Relaxed structures from a DFT study of these cases:
- the sublimation Al2(C6H11O)2Cl4(s) → Al2(C6H11O)2Cl4(g) (C6H11O has SMILES [O-]C1CCCCC1); molecular crystal, 1 formula unit per primitive cell
- the sublimation 1/2 Al2(C6H11O)2Cl4(s) → AlC6Cl2H11O(g) (C6H11O has SMILES [O-]C1CCCCC1); molecular crystal, 1 formula unit per primitive cell
- gaseous Al2(C6H11O)2Cl4 in the saturated vapor over solid Al2(C6H11O)2Cl4 (C6H11O has SMILES [O-]C1CCCCC1); molecular crystal, 1 formula unit per primitive cell
- gaseous AlC6Cl2H11O in the saturated vapor over solid Al2(C6H11O)2Cl4 (C6H11O has SMILES [O-]C1CCCCC1); molecular crystal, 1 formula unit per primitive cell
- gaseous Al2(C6H11O)2Cl4 (C6H11O has SMILES [O-]C1CCCCC1); 1 formula unit per primitive cell
- gaseous AlC6Cl2H11O, the monomer of Al2(C6H11O)2Cl4 (C6H11O has SMILES [O-]C1CCCCC1); 1 formula unit per primitive cell

They can include metastable forms, forms that only their symmetry keeps from distorting, and reference structures, such as a clean host or a free molecule. Many lattices were held, and may come from another functional.

The crystal (Al2(C6H11O)2Cl4), relaxed in rev-vdW-DF2 with the lattice free:
{"group": "P-1", "cell": {"a": 6.541, "b": 8.515, "c": 8.784, "alpha": 99.48, "beta": 111.41, "gamma": 98.75}, "sites": [["Al", "2i", 0.3686, 0.3648, 0.3716], ["C", "2i", 0.0128, 0.1922, 0.7209], ["C", "2i", 0.1013, 0.267, 0.6029], ["C", "2i", 0.1794, 0.1053, 0.8278], ["C", "2i", 0.3312, 0.3824, 0.7043], ["C", "2i", 0.4124, 0.2213, 0.9254], ["C", "2i", 0.4991, 0.7026, 0.1917], ["Cl", "2i", 0.0459, 0.357, 0.1886], ["Cl", "2i", 0.4797, 0.1464, 0.3371], ["H", "2i", 0.0152, 0.7091, 0.1953], ["H", "2i", 0.0181, 0.6676, 0.4705], ["H", "2i", 0.1157, 0.0581, 0.9158], ["H", "2i", 0.1177, 0.1675, 0.5121], ["H", "2i", 0.1529, 0.8924, 0.354], ["H", "2i", 0.1942, 0.9981, 0.7458], ["H", "2i", 0.3128, 0.4881, 0.7858], ["H", "2i", 0.3346, 0.6152, 0.1188], ["H", "2i", 0.3988, 0.3206, 0.0177], ["H", "2i", 0.4647, 0.8416, 0.0013], ["H", "2i", 0.4724, 0.7993, 0.2784], ["O", "2i", 0.4164, 0.4518, 0.5891]]}

A free molecule (2 Al, 12 C, 4 Cl, 22 H and 2 O atoms), relaxed in rev-vdW-DF2:
42
pbc="F F F"
H -2.388 -4.286 -2.552
H -4.139 -4.161 -2.792
H 2.388 4.286 2.552
H 4.139 4.161 2.792
H -3.546 -4.344 -0.346
H -4.367 -2.82 -0.708
H -3.966 -1.694 -3.059
H -2.884 -2.492 -4.208
H 3.546 4.344 0.346
H 4.367 2.82 0.708
H 3.966 1.694 3.059
H 2.884 2.492 4.208
H -2.391 -2.402 0.766
H -1.321 -3.203 -0.404
H -0.935 -2.107 -2.708
H -1.737 -0.56 -3.069
H 2.391 2.402 -0.766
H 1.321 3.203 0.404
H 0.935 2.107 2.708
H 1.737 0.56 3.069
H -2.941 -0.646 -0.906
H 2.941 0.646 0.906
Cl 1.751 -2.5 -0.32
Cl 1.513 0.169 -2.68
Cl -1.751 2.5 0.32
Cl -1.513 -0.169 2.68
O -0.915 -0.561 -0.523
O 0.915 0.561 0.523
C -3.263 -3.63 -2.386
C 3.263 3.63 2.386
C -3.435 -3.389 -0.884
C -3.051 -2.311 -3.134
C 3.435 3.389 0.884
C 3.051 2.311 3.134
C -2.247 -2.608 -0.306
C -1.866 -1.526 -2.555
C 2.247 2.608 0.306
C 1.866 1.526 2.555
C -2.063 -1.301 -1.065
C 2.063 1.301 1.065
Al 0.878 -0.653 -0.844
Al -0.878 0.653 0.844

A free molecule (2 Al, 12 C, 4 Cl, 22 H and 2 O atoms), relaxed in rev-vdW-DF2:
42
pbc="F F F"
H -4.372 -2.385 -2.616
H -4 -3.984 -3.283
H 4.372 2.385 2.616
H 4 3.984 3.284
H -2.742 -2.156 -4.486
H -1.645 -3.304 -3.707
H -2.391 -4.425 -1.439
H -3.967 -3.997 -0.76
H 2.742 2.156 4.486
H 1.645 3.304 3.707
H 2.391 4.425 1.439
H 3.967 3.997 0.76
H -0.892 -0.972 -3.28
H -2.479 -0.553 -2.585
H -3.207 -1.647 -0.371
H -2.111 -2.804 0.427
H 0.892 0.972 3.28
H 2.479 0.553 2.585
H 3.207 1.647 0.371
H 2.111 2.804 -0.427
H -0.506 -2.615 -1.458
H 0.506 2.615 1.458
Cl 1.988 -0.187 -2.328
Cl -0.583 2.298 -1.945
Cl -1.988 0.187 2.328
Cl 0.583 -2.298 1.945
O -0.727 -0.739 -0.604
O 0.727 0.739 0.604
C -3.569 -3.138 -2.724
C 3.569 3.138 2.724
C -2.403 -2.525 -3.506
C -3.117 -3.597 -1.335
C 2.403 2.525 3.506
C 3.117 3.597 1.335
C -1.754 -1.377 -2.722
C -2.466 -2.447 -0.555
C 1.754 1.377 2.722
C 2.466 2.447 0.555
C -1.309 -1.861 -1.35
C 1.309 1.861 1.35
Al 0.39 0.587 -1.188
Al -0.39 -0.587 1.188

A free molecule (1 Al, 6 C, 2 Cl, 11 H and 1 O atoms), relaxed in rev-vdW-DF2:
21
pbc="F F F"
H -0.113 2.34 -0.236
H 0.356 2.771 1.417
H -1.895 1.637 1.357
H -0.721 0.709 2.3
H 1.809 0.758 1.57
H 2.267 1.718 0.157
H -1.994 -0.818 0.787
H -1.523 0.162 -0.625
H 0.949 0.209 -1.338
H 2.135 -0.739 -0.405
H 0.379 -1.372 1.223
Cl -1.018 -1.021 -3.597
Cl -0.702 -4.492 -2.735
O -0.129 -2.145 -0.59
Al -0.578 -2.49 -2.17
C 0.178 1.917 0.744
C -0.967 1.049 1.277
C 1.46 1.096 0.577
C -1.198 -0.173 0.379
C 1.221 -0.126 -0.319
C 0.084 -0.989 0.226
